Relaxed structures from a DFT study of these cases:
- the reaction La(CO)* + CO(g) → La(CO)2* at a top La atom (originally bonded to 8 Cl) on LaCl3(10-10)
- the reaction La(CO)2* + 3 Cl* → La vacancy + LaCl3(CO)2(g) at a top La atom (originally bonded to 8 Cl) on LaCl3(10-10)
- the reaction La* + 3 Cl* → La vacancy + LaCl3(g) at a top La atom (originally bonded to 8 Cl) on LaCl3(10-10)
- the reaction La* + 3 Cl* + 2 CO(g) → La vacancy + LaCl3(CO)2(g) at a top La atom (originally bonded to 8 Cl) on LaCl3(10-10)
- the etch reaction LaCl3(s) + 2 CO(g) → LaCl3(CO)2(g) of bulk LaCl3 (P63/m)
- a top La atom (originally bonded to 8 Cl) carrying 1 CO on LaCl3(10-10)
- a top La atom (originally bonded to 8 Cl) carrying 2 CO on LaCl3(10-10)

They can include metastable forms and reference structures, such as a clean host or a free molecule. Learned potentials proposed many of the starting structures, and made any amorphous part.

A slab (2 C, 72 Cl, 24 La and 2 O atoms), relaxed in r2SCAN+rVV10 with the first 24 atoms held:
100
Lattice="14.9225 0 0 7.4612 13.1115 0 0 0 32.5" pbc="T T F"
Cl 4.605 1.092 6.001
Cl 12.065 1.092 6
Cl 4.604 5.463 6
Cl 12.065 5.463 6
Cl 12.065 9.834 6
Cl 19.526 9.833 6.001
Cl 1.692 1.092 7.381
Cl 9.152 1.092 7.381
Cl 9.153 5.463 7.381
Cl 16.614 5.463 7.381
Cl 9.153 9.833 7.381
Cl 16.614 9.833 7.381
La 3.735 3.277 7.649
La 11.196 3.277 7.649
La 11.196 7.648 7.649
La 18.657 7.647 7.649
La 11.196 12.018 7.649
La 18.657 12.018 7.649
Cl 6.613 3.278 7.957
Cl 14.074 3.277 7.956
Cl 6.613 7.648 7.957
Cl 14.074 7.648 7.956
Cl 14.074 12.018 7.957
Cl 21.535 12.018 7.956
Cl 4.502 1.092 9.485
Cl 11.955 1.092 9.477
Cl 4.499 5.459 9.485
Cl 11.957 5.464 9.485
Cl 11.961 9.837 9.485
Cl 19.418 9.831 9.486
La 7.433 1.092 9.776
La 14.884 1.092 9.77
La 7.432 5.458 9.768
La 14.886 5.457 9.768
La 7.424 9.839 9.768
La 14.893 9.838 9.768
Cl 1.932 3.273 9.97
Cl 9.4 3.274 9.97
Cl 16.856 7.645 9.971
Cl 9.395 7.65 9.971
Cl 9.393 12.023 9.97
Cl 16.861 12.022 9.97
Cl 6.299 3.271 11.39
Cl 13.728 3.262 11.381
Cl 6.287 7.637 11.377
Cl 13.748 7.658 11.376
Cl 13.76 12.025 11.39
Cl 21.189 12.033 11.382
Cl 1.143 1.092 12.48
Cl 8.645 1.092 12.5
Cl 8.653 5.45 12.472
Cl 16.074 5.439 12.459
Cl 16.115 9.846 12.471
Cl 8.612 9.857 12.459
Cl 12.967 5.465 13.846
Cl 20.428 9.83 13.846
Cl 5.54 1.092 13.905
Cl 5.529 5.443 13.868
Cl 12.99 9.853 13.868
Cl 12.949 1.092 13.975
La 7.503 3.283 14.1
La 14.909 3.26 14.093
La 14.951 7.642 14.061
La 7.489 7.653 14.062
La 7.447 12.036 14.094
La 14.964 12.013 14.1
Cl 17.88 7.594 14.322
Cl 10.418 7.701 14.322
Cl 2.942 3.255 14.36
Cl 10.403 12.041 14.361
Cl 10.401 3.232 14.495
Cl 17.863 12.063 14.495
Cl 0.826 1.092 15.925
Cl 8.306 5.501 15.878
Cl 15.747 5.453 15.879
Cl 8.286 9.843 15.879
Cl 15.767 9.794 15.878
Cl 8.272 1.092 15.986
La 3.709 1.092 16.201
La 3.71 5.432 16.18
La 11.198 5.547 16.16
La 18.66 9.749 16.16
La 11.171 9.864 16.18
La 11.12 1.092 16.457
Cl 5.762 3.284 16.486
Cl 13.21 3.31 16.493
Cl 5.768 7.618 16.452
Cl 13.23 7.677 16.452
Cl 13.223 12.011 16.486
Cl 20.671 11.986 16.493
Cl 17.769 7.576 17.831
Cl 10.307 7.719 17.831
Cl 2.837 3.263 17.854
Cl 10.298 12.032 17.854
Cl 10.378 3.628 17.982
Cl 17.838 11.668 17.982
C 9.498 1.092 18.825
C 12.712 1.094 18.803
O 8.786 1.092 19.696
O 13.395 1.095 19.692

A molecule (2 C, 3 Cl, 1 La and 2 O atoms), relaxed in r2SCAN+rVV10:
8
pbc="F F F"
La 0.418 0.49 0.416
Cl 1.478 -0.973 -1.471
Cl -2.142 0.158 0.813
Cl 1.811 2.219 1.776
C -0.729 1.625 -1.956
O -1.262 1.862 -2.913
C 0.302 -2.151 1.541
O 0.123 -3.229 1.793

A molecule (2 C, 3 Cl, 1 La and 2 O atoms), relaxed in r2SCAN+rVV10:
8
pbc="F F F"
La -0.446 1.146 -0.116
Cl 1.782 1.323 -1.442
Cl -2.676 0.832 -1.45
Cl -0.518 2.069 2.333
C 1.116 -0.543 1.589
O 1.802 -1.004 2.348
C -0.483 -1.459 -1.303
O -0.576 -2.364 -1.96
